Relaxed structures from a DFT study of a free-standing (111) film of 5 cation layers cut from non-polar orthorhombic (Pbcn) Hf0.5Zr0.5O2; indexed on a 4.9 × 5.7 × 5.2 Å cell, Hf and Zr in alternate planes, at +1.5% biaxial strain, bare

They can include metastable forms, forms that only their symmetry keeps from distorting, and reference structures, such as a clean host or a free molecule. Many lattices were held, and may come from another functional. Learned potentials proposed many of the starting structures, and made any amorphous part.

A bulk crystal (2 Hf, 8 O and 2 Zr atoms), relaxed in r2SCAN+rVV10 with the lattice of the film's plane held:
12
Lattice="7.2928 0 0 -3.4601 6.8314 0 3.4636 -1.9407 2.9963" pbc="T T T"
O 3.155 2.554 0.277
O 6.028 2.308 0.591
O 1.042 0.249 0.781
Hf 6.315 0.4 1.266
Hf 4.597 3.811 1.299
O 4.322 -0.166 1.359
Zr 2.702 1.054 1.675
Zr 0.987 4.468 1.715
O 3.005 5.07 1.662
O 6.23 4.649 2.22
O 1.264 2.578 2.424
O 4.132 2.369 2.709

A film (10 Hf, 40 O and 10 Zr atoms), relaxed in r2SCAN+rVV10:
60
Lattice="7.2928 0 0 -3.4601 6.8314 0 0 0 28.3" pbc="T T F"
O -1.001 6.468 6.99
O 4.101 4.224 7.341
O 1.806 6.219 7.309
O 0.169 3.719 7.809
Hf 3.873 0.645 7.977
Hf 2.22 4.388 7.951
O 2.305 2.18 8.112
Zr -1.549 4.966 8.137
Zr 0.34 1.666 8.451
O 5.547 1.788 8.795
O -2.927 6.547 9.045
O -0.07 6.268 9.436
O 2.429 4.55 9.919
O -2.006 4.301 10.198
O 0.376 2.268 10.367
Hf 5.573 2.409 10.832
Hf 3.938 5.815 10.893
O 3.606 1.849 10.99
O 5.768 0.239 11.265
Zr 2.025 3.09 11.388
Zr 0.31 6.466 11.405
O -1.771 6.667 11.862
O 0.556 4.572 12.083
O 3.415 4.391 12.348
O 5.925 2.611 12.868
O 1.476 2.369 13.248
O 3.791 0.334 13.431
Hf 1.763 0.45 13.904
Hf 0.018 3.865 13.954
O 3.597 6.75 13.999
Zr 5.46 1.163 14.306
O -1.558 5.139 14.27
Zr 3.71 4.569 14.363
O 1.656 4.726 14.841
O 3.991 2.669 15.038
O -0.459 2.463 15.386
O 2.04 0.675 15.911
O 4.908 0.459 16.206
O 3.762 5.237 16.403
Hf 3.449 1.909 16.87
Hf 1.722 5.387 16.87
O -0.262 4.83 17.013
O 1.907 3.214 17.272
Zr -0.071 2.627 17.431
Zr -1.917 6.033 17.386
O 5.057 2.799 17.867
O 0.166 0.745 18.092
O 3.017 0.536 18.359
O 2.076 5.636 18.839
O -2.383 5.332 19.251
O -0.112 3.294 19.455
Hf 5.126 3.348 19.763
Hf 6.98 0.084 20.092
O 3.188 2.9 20.227
Zr 1.593 4.427 20.345
Zr 3.196 0.677 20.355
O 5.333 1.345 20.412
O 1.306 0.867 20.907
O 0.173 5.686 21.004
O 2.962 5.474 21.31
